Relaxed structures: I-42m Cu2ZnGeSe4(001) on P4/nmm LaSF(001)

1 cell of Cu2ZnGeSe4(001) on 2 of LaSF(001), with [100] along [110]; the film is strained by +2.7% and +2.7% in the plane and −3.4% along its normal. The learned potential PET-MAD placed the film on the substrate, for up to three pairs of terminations. DFT then relaxed up to 6 Å on each side of the interface, with the rest of the substrate held and the rest of the film rigid, and the same atoms of each slab alone.

The interface (8 Cu, 12 F, 4 Ge, 12 La, 12 S, 16 Se and 4 Zn atoms), relaxed in r2SCAN+rVV10:
68
Lattice="4.0386 4.0386 0 -4.0386 4.0386 0 0 0 53.76" pbc="T T F"
S -2.017 4.04 6.691
S 2.022 4.04 6.691
La 0.004 2.014 7.587
La 0.004 6.053 7.587
F -4.033 4.034 9.204
F 0.006 4.034 9.204
F -2.017 6.054 9.202
F 2.022 6.054 9.202
La -2.017 4.037 10.808
La 2.022 4.037 10.808
S 0 2.019 11.632
S 0 6.058 11.632
S -2.019 4.039 13.737
S 2.019 4.039 13.737
La 0 2.019 14.559
La 0 6.058 14.559
F 0 0 16.151
F -2.019 2.019 16.151
F 2.019 2.019 16.151
F 0 4.039 16.151
La -2.019 4.039 17.742
La 2.019 4.039 17.742
S 0 2.019 18.564
S 0 6.058 18.564
S -2.019 4.039 20.67
S 2.019 4.039 20.67
La -0.006 2.021 21.493
La 0.007 6.056 21.493
F -2.018 2.019 23.06
F -4.038 4.038 23.088
F 0.001 4.038 23.075
F -2.018 6.058 23.118
La -2.023 4.05 24.676
La 2.026 4.026 24.676
S -0.095 2.043 25.564
S 0.1 6.032 25.564
Cu -2.017 2.018 27.035
Se 2.051 3.897 27.98
Se -2.045 4.177 27.98
Ge -4.035 4.037 29.322
Zn 0.003 4.037 29.376
Se -0.007 1.954 30.758
Se 0.014 6.12 30.757
Cu -2.016 2.017 32.045
Cu -2.016 6.057 32.026
Se -1.969 4.038 33.319
Se 1.977 4.036 33.321
Ge 0.004 4.034 34.723
Zn 0.004 8.071 34.725
Se 0.002 2.061 36.126
Se 0.005 6.006 36.127
Cu -2.016 2.018 37.412
Cu -2.017 6.055 37.412
Se -2.061 4.036 38.698
Se 2.069 4.038 38.697
Ge -4.035 4.034 40.1
Zn 0.004 4.032 40.102
Se 0.005 1.968 41.504
Se 0.002 6.1 41.503
Cu -2.017 2.017 42.789
Cu -2.016 6.057 42.789
Se -1.974 4.046 44.072
Se 1.979 4.029 44.075
Zn -4.034 4.034 45.539
Ge 0.001 4.033 45.481
Se -0.198 2.1 46.918
Se 0.205 5.968 46.916
Cu -2.016 6.051 47.06

The strained slab of I-42m Cu2ZnGeSe4(001) alone (8 Cu, 4 Ge, 16 Se and 4 Zn atoms), relaxed in r2SCAN+rVV10:
32
Lattice="4.0386 4.0386 0 -4.0386 4.0386 0 0 0 33.6" pbc="T T F"
Cu -2.014 2.015 7.128
Se 2.107 3.831 7.289
Se -2.096 4.237 7.289
Ge -4.033 4.033 8.733
Zn 0.006 4.033 8.684
Se -0.004 1.97 10.144
Se 0.016 6.096 10.144
Cu -2.013 6.051 11.416
Cu 2.025 6.05 11.432
Se -1.969 4.033 12.71
Se 1.978 4.03 12.712
Ge 0.004 4.029 14.114
Zn 0.005 8.065 14.116
Se 0.003 2.056 15.517
Se 0.006 6.001 15.518
Cu -2.016 6.05 16.803
Cu 2.023 6.051 16.803
Se -2.061 4.03 18.089
Se 2.07 4.033 18.087
Zn 0.005 4.027 19.493
Ge 0.004 8.067 19.491
Se 0.006 1.962 20.895
Se 0.003 6.094 20.894
Cu 2.022 6.05 22.18
Cu -2.016 6.051 22.18
Se -1.973 4.04 23.462
Se 1.979 4.023 23.466
Ge 0.001 4.028 24.872
Zn 0.005 8.067 24.93
Se -0.198 2.094 26.309
Se 0.205 5.962 26.307
Cu -2.015 6.045 26.451
